Relaxed structures: Fd-3m ZnGa2O4(110) on C2/m BaBiO3(10-1)

1 cell of ZnGa2O4(110) on 1 of BaBiO3(10-1), with [1-10] along [010]; the film is strained by +4.2% and +4.0% in the plane and −2.6% along its normal. The learned potential PET-MAD placed the film on the substrate, for up to three pairs of terminations. DFT then relaxed up to 6 Å on each side of the interface, with the rest of the substrate held and the rest of the film rigid, and the same atoms of each slab alone.

The interface (16 Ba, 16 Bi, 28 Ga, 104 O and 14 Zn atoms), relaxed in r2SCAN+rVV10:
178
Lattice="6.1331 0 0 0 8.6556 0 0 0 60.48" pbc="T T F"
O 1.49 0.097 7.933
O 5.371 4.506 7.953
Bi 3.507 4.467 8.77
O 3.311 2.231 8.893
Ba 0.278 2.336 8.889
Ba 0.275 6.613 8.984
Bi 3.131 0.16 9.11
O 3.291 6.722 9.202
O 5.064 0.221 9.941
O 1.375 4.226 10.539
O 4.391 4.359 10.729
O 2.088 0.281 10.889
O 0.04 6.57 11.686
Ba 3.066 2.462 12.032
Bi 6.121 4.487 12.038
Bi 0.064 0.116 12.066
Ba 3.079 6.559 12.053
O 6.054 2.412 12.412
O 1.487 4.775 13.535
O 4.646 4.775 13.535
O 1.579 8.407 13.671
O 4.554 8.407 13.671
O 3.067 2.17 14.7
Ba 0 6.59 15.111
Bi 3.067 0.09 15.152
Ba 0 2.246 15.193
Bi 3.067 4.418 15.152
O 3.067 6.667 15.604
O 1.579 0.429 16.633
O 4.554 0.429 16.633
O 1.487 4.061 16.769
O 4.646 4.061 16.769
O 0 6.479 17.798
Bi 0 0.072 18.25
Ba 3.067 2.245 18.209
Bi 0 4.4 18.25
Ba 3.067 6.555 18.29
O 0 2.321 18.702
O 1.487 4.739 19.731
O 4.646 4.739 19.731
O 1.579 8.371 19.866
O 4.554 8.371 19.866
O 3.067 2.133 20.895
Bi 3.067 0.054 21.347
Bi 3.067 4.382 21.347
Ba 0 6.554 21.307
Ba 0 2.209 21.388
O 3.067 6.63 21.8
O 1.579 0.393 22.828
O 4.554 0.393 22.828
O 1.487 4.025 22.964
O 4.646 4.025 22.964
O 0 6.443 23.993
Bi 0 0.036 24.445
Ba 3.067 2.209 24.404
Bi 0 4.364 24.445
Ba 3.067 6.519 24.486
O 0 2.285 24.897
O 1.487 4.702 25.926
O 4.646 4.702 25.926
O 1.579 8.335 26.062
O 4.554 8.335 26.062
O 3.203 2.112 27.058
Bi 3.081 0.039 27.53
Ba 6.079 2.307 27.538
Ba 6.112 6.469 27.511
Bi 3.038 4.375 27.61
O 2.785 6.652 28.045
O 4.771 0.079 28.765
O 1.822 0.694 29.134
O 1.373 4.216 29.103
O 4.696 4.591 29.198
Bi 0.131 0.184 30.329
O 5.715 2.2 30.5
Bi 0.014 4.221 30.703
Ba 3.038 6.162 30.784
O 0.273 6.325 30.928
Ba 3.263 1.81 31.584
O 1.617 4.002 32.056
O 4.612 4.325 32.164
O 4.345 7.974 32.22
O 1.084 8.569 32.488
Ga 6.02 7.139 32.582
O 5.1 2.209 33.911
Ga 2.053 4.177 33.916
O 1.999 6.14 33.855
Zn 3.494 7.38 33.898
Zn 0.601 1.15 33.961
O 2.245 2.243 33.97
Ga 5.145 4.152 33.963
O 5.347 6.202 34.012
O 3.627 4.144 35.099
O 0.557 4.276 35.127
Ga 3.678 1.971 35.194
Ga 0.664 6.362 35.277
O 0.599 8.399 35.411
O 3.644 8.624 35.39
O 2.289 1.889 36.723
O 5.046 1.879 36.703
Zn 0.603 3.006 36.721
Zn 3.688 5.343 36.715
O 2.004 6.481 36.715
O 5.364 6.478 36.727
Ga 2.127 8.539 36.723
Ga 5.202 8.502 36.704
O 0.608 8.396 38.011
O 3.675 8.626 38.01
Ga 3.675 2.02 38.129
Ga 0.608 6.347 38.127
O 3.675 4.068 38.247
O 0.608 4.298 38.247
Zn 0.608 0.985 39.562
O 2.285 2.152 39.56
O 5.067 2.154 39.561
Ga 2.141 4.183 39.561
Ga 5.209 4.184 39.561
O 1.999 6.213 39.56
O 5.351 6.214 39.561
Zn 3.675 7.38 39.56
O 3.674 4.068 40.876
O 0.608 4.298 40.875
Ga 3.675 2.02 40.992
Ga 0.609 6.348 40.994
O 0.608 8.396 41.112
O 3.675 8.626 41.112
O 2.284 1.886 42.426
O 5.065 1.885 42.425
Zn 0.608 3.052 42.425
Zn 3.675 5.313 42.427
O 2 6.481 42.425
O 5.351 6.48 42.425
Ga 2.142 8.512 42.426
Ga 5.207 8.511 42.425
O 0.608 8.396 43.74
O 3.675 8.626 43.74
Ga 3.675 2.02 43.859
Ga 0.608 6.347 43.857
O 3.675 4.068 43.977
O 0.608 4.298 43.977
Zn 0.608 0.985 45.291
O 2.285 2.152 45.29
O 5.067 2.154 45.29
Ga 2.141 4.183 45.29
Ga 5.209 4.184 45.291
O 1.999 6.213 45.29
O 5.351 6.214 45.291
Zn 3.675 7.38 45.29
O 3.674 4.068 46.605
O 0.608 4.298 46.605
Ga 3.675 2.02 46.722
Ga 0.609 6.348 46.724
O 0.608 8.396 46.842
O 3.675 8.626 46.841
Zn 0.607 2.945 48.081
Zn 3.674 5.276 48.149
O 2.03 6.493 48.117
O 5.319 6.492 48.116
Ga 2.128 8.567 48.143
Ga 5.221 8.565 48.143
O 2.308 1.882 48.158
O 5.04 1.881 48.159
O 0.608 4.341 49.522
Ga 0.607 6.372 49.471
O 0.608 8.367 49.454
O 3.675 8.635 49.497
Ga 3.674 1.951 49.829
O 3.676 4.116 49.857
Zn 3.676 7.119 50.628
Ga 1.983 4.082 50.86
Ga 5.368 4.081 50.861
O 2.06 6.146 50.895
O 5.29 6.143 50.895
O 2.157 2.223 50.971
O 5.196 2.221 50.968
Zn 0.611 0.918 51.242
O 0.61 4.522 52.23
Ga 0.61 6.432 52.182
O 0.609 8.143 52.555

The strained slab of Fd-3m ZnGa2O4(110) alone (28 Ga, 56 O and 14 Zn atoms), relaxed in r2SCAN+rVV10:
98
Lattice="6.1331 0 0 0 8.6556 0 0 0 33.6" pbc="T T F"
O 0.562 8.172 6.672
O 0.561 4.546 6.987
Ga 0.561 6.46 7.042
Zn 0.561 0.936 7.99
O 2.105 2.246 8.268
O 5.15 2.246 8.268
O 2.005 6.174 8.332
O 5.251 6.174 8.331
Ga 1.933 4.105 8.359
Ga 5.323 4.105 8.359
Zn 3.627 7.128 8.616
Ga 3.627 1.979 9.402
O 3.628 4.148 9.361
O 3.627 0.006 9.729
O 0.561 4.367 9.701
Ga 0.561 6.401 9.751
O 0.561 8.397 9.773
O 2.261 1.91 11.07
O 4.994 1.91 11.069
Zn 0.561 2.977 11.14
Zn 3.627 5.302 11.072
O 1.981 6.521 11.106
O 5.274 6.521 11.107
Ga 2.081 8.594 11.084
Ga 5.173 8.594 11.084
O 3.628 0.002 12.383
O 0.56 8.427 12.384
Ga 3.628 2.051 12.502
Ga 0.561 6.379 12.5
O 3.627 4.099 12.62
O 0.561 4.329 12.62
Zn 0.561 1.016 13.935
O 2.237 2.183 13.933
O 5.019 2.185 13.934
Ga 2.093 4.214 13.934
Ga 5.162 4.215 13.934
O 1.951 6.245 13.934
O 5.304 6.245 13.934
Zn 3.628 7.411 13.933
O 3.627 4.099 15.249
O 0.561 4.33 15.248
Ga 3.627 2.051 15.365
Ga 0.562 6.379 15.367
O 3.627 0.002 15.485
O 0.561 8.427 15.485
O 2.237 1.917 16.799
O 5.018 1.917 16.799
Zn 0.561 3.083 16.798
Zn 3.628 5.344 16.8
O 1.953 6.513 16.799
O 5.304 6.511 16.798
Ga 2.095 8.543 16.799
Ga 5.16 8.542 16.799
O 3.628 0.002 18.113
O 0.56 8.427 18.114
Ga 3.628 2.051 18.232
Ga 0.561 6.379 18.23
O 3.627 4.099 18.35
O 0.561 4.329 18.35
Zn 0.561 1.016 19.665
O 2.237 2.183 19.663
O 5.019 2.185 19.664
Ga 2.093 4.214 19.663
Ga 5.162 4.215 19.664
O 1.951 6.245 19.663
O 5.304 6.245 19.664
Zn 3.628 7.411 19.663
O 3.627 4.099 20.979
O 0.561 4.33 20.978
Ga 3.627 2.051 21.095
Ga 0.562 6.379 21.097
O 3.627 0.002 21.215
O 0.561 8.427 21.215
O 2.261 1.913 22.531
O 4.992 1.912 22.532
Zn 0.56 2.976 22.454
Zn 3.627 5.307 22.523
O 1.982 6.525 22.49
O 5.272 6.524 22.489
Ga 2.081 8.598 22.516
Ga 5.174 8.597 22.516
Ga 0.56 6.403 23.844
O 0.561 8.398 23.828
O 3.628 0.011 23.871
O 0.561 4.372 23.895
Ga 3.627 1.982 24.203
O 3.628 4.147 24.23
Zn 3.629 7.15 25.001
Ga 1.936 4.114 25.233
Ga 5.321 4.113 25.235
O 2.109 2.254 25.344
O 5.149 2.253 25.341
O 2.013 6.178 25.268
O 5.243 6.175 25.269
Zn 0.564 0.949 25.616
O 0.563 4.554 26.603
Ga 0.563 6.464 26.555
O 0.562 8.175 26.928

The interface (16 Ba, 16 Bi, 28 Ga, 104 O and 14 Zn atoms), relaxed in r2SCAN+rVV10:
178
Lattice="6.1331 0 0 0 8.6556 0 0 0 60.48" pbc="T T F"
O 1.368 4.57 7.716
O 4.737 4.576 7.709
Bi 3.058 0.148 8.813
Ba 6.117 2.633 8.802
Bi 3.056 4.475 8.793
O 3.075 2.362 8.896
Ba 6.12 6.391 8.862
O 3.054 6.538 9.304
O 1.523 0.304 10.192
O 4.564 0.287 10.228
O 1.545 4.189 10.521
O 4.594 4.196 10.521
O 0.002 6.518 11.532
Ba 3.062 2.281 11.799
Bi 6.129 0.086 11.894
Ba 3.065 6.551 11.944
Bi 0 4.454 11.963
O 6.13 2.384 12.302
O 1.487 4.775 13.409
O 4.646 4.775 13.409
O 1.579 8.407 13.544
O 4.554 8.407 13.544
O 3.067 2.17 14.573
Bi 3.067 0.09 15.025
Bi 3.067 4.418 15.025
Ba 0 6.59 14.985
Ba 0 2.246 15.066
O 3.067 6.667 15.478
O 1.579 0.429 16.506
O 4.554 0.429 16.506
O 1.487 4.061 16.642
O 4.646 4.061 16.642
O 0 6.479 17.671
Bi 0 0.072 18.123
Ba 3.067 2.245 18.082
Bi 0 4.4 18.123
Ba 3.067 6.555 18.164
O 0 2.321 18.575
O 1.487 4.739 19.604
O 4.646 4.739 19.604
O 1.579 8.371 19.74
O 4.554 8.371 19.74
O 3.067 2.133 20.769
Bi 3.067 0.054 21.221
Bi 3.067 4.382 21.221
Ba 0 6.554 21.18
Ba 0 2.209 21.262
O 3.067 6.63 21.673
O 1.579 0.393 22.702
O 4.554 0.393 22.702
O 1.487 4.025 22.838
O 4.646 4.025 22.838
O 0 6.443 23.866
Bi 0 0.036 24.319
Ba 3.067 2.209 24.278
Bi 0 4.364 24.319
Ba 3.067 6.519 24.359
O 0 2.285 24.771
O 1.487 4.702 25.8
O 4.646 4.702 25.8
O 1.579 8.335 25.935
O 4.554 8.335 25.935
O 3.155 2.05 27.112
Bi 3.116 4.368 27.444
Ba 0.019 6.552 27.354
Bi 3.044 8.631 27.403
Ba 6.088 2.213 27.525
O 3.006 6.55 27.71
O 1.291 0.257 28.616
O 4.496 0.082 28.972
O 4.835 4.264 29.015
O 1.757 4.124 29.361
O 0.181 6.551 29.949
O 5.977 2.033 30.434
Ba 3.328 6.47 30.428
Bi 0.083 8.609 30.424
Ba 3.202 2.126 30.513
Bi 0.132 4.378 30.611
O 1.999 0.015 31.195
O 4.954 8.146 31.974
O 2.229 6.438 32.661
O 2.282 2.298 32.892
Ga 2.213 8.223 32.953
Zn 5.251 7.917 33.994
O 0.847 0.23 34.089
O 3.522 0.207 34.15
O 0.591 4.18 34.13
Ga 0.852 2.316 34.185
O 3.864 4.204 34.153
Zn 2.221 5.277 34.157
Ga 3.603 2.338 34.257
O 5.291 2.145 35.148
Ga 5.298 4.581 35.293
O 5.274 6.548 35.503
Ga 2.191 0.083 35.594
O 2.201 2.101 35.572
O 2.192 6.706 35.639
Zn 5.264 1.135 36.896
O 0.49 4.586 36.896
O 3.901 4.59 36.905
Ga 0.66 6.587 36.916
Ga 3.731 6.582 36.912
O 0.788 8.616 36.947
Zn 2.198 3.503 37
O 3.604 8.613 36.955
O 5.262 6.481 38.221
O 2.194 6.711 38.221
Ga 2.195 0.104 38.338
Ga 5.262 4.432 38.34
O 2.195 2.154 38.458
O 5.261 2.384 38.458
O 0.804 0.238 39.772
O 3.585 0.238 39.771
Ga 0.662 2.268 39.772
Ga 3.727 2.269 39.771
O 0.52 4.298 39.772
O 3.871 4.3 39.771
Zn 2.195 5.467 39.772
Zn 5.262 7.727 39.771
O 2.195 2.154 41.086
O 5.261 2.384 41.086
Ga 2.196 0.104 41.205
Ga 5.261 4.432 41.203
O 5.261 6.481 41.323
O 2.195 6.712 41.323
Zn 5.261 1.139 42.637
Zn 2.195 3.399 42.636
O 0.519 4.566 42.636
O 3.871 4.566 42.637
Ga 0.661 6.596 42.636
Ga 3.729 6.596 42.637
O 0.805 8.627 42.636
O 3.587 8.626 42.636
O 5.262 6.481 43.951
O 2.194 6.711 43.951
Ga 2.195 0.104 44.068
Ga 5.262 4.432 44.07
O 2.195 2.154 44.187
O 5.261 2.384 44.188
O 0.804 0.238 45.502
O 3.585 0.238 45.501
Ga 0.662 2.268 45.502
Ga 3.727 2.269 45.501
O 0.52 4.298 45.501
O 3.871 4.3 45.501
Zn 2.195 5.467 45.502
Zn 5.262 7.727 45.5
O 2.195 2.154 46.815
O 5.261 2.384 46.816
Ga 2.196 0.104 46.934
Ga 5.261 4.432 46.932
O 5.261 6.481 47.052
O 2.195 6.712 47.052
Zn 2.194 3.507 48.292
O 0.773 8.615 48.327
O 3.616 8.614 48.328
Zn 5.261 1.176 48.36
O 0.493 4.571 48.37
O 3.895 4.57 48.369
Ga 0.674 6.542 48.354
Ga 3.715 6.54 48.354
Ga 2.194 0.08 49.682
O 2.195 2.111 49.733
O 5.262 6.472 49.708
O 2.195 6.74 49.665
Ga 5.261 4.501 50.04
O 5.262 2.336 50.068
Zn 5.263 7.988 50.838
O 0.744 0.308 51.106
O 3.647 0.305 51.105
Ga 0.822 2.37 51.072
Ga 3.57 2.369 51.071
O 0.649 4.23 51.178
O 3.743 4.229 51.182
Zn 2.197 5.534 51.453
Ga 2.197 0.019 52.393
O 2.197 1.929 52.441
O 2.196 6.964 52.766
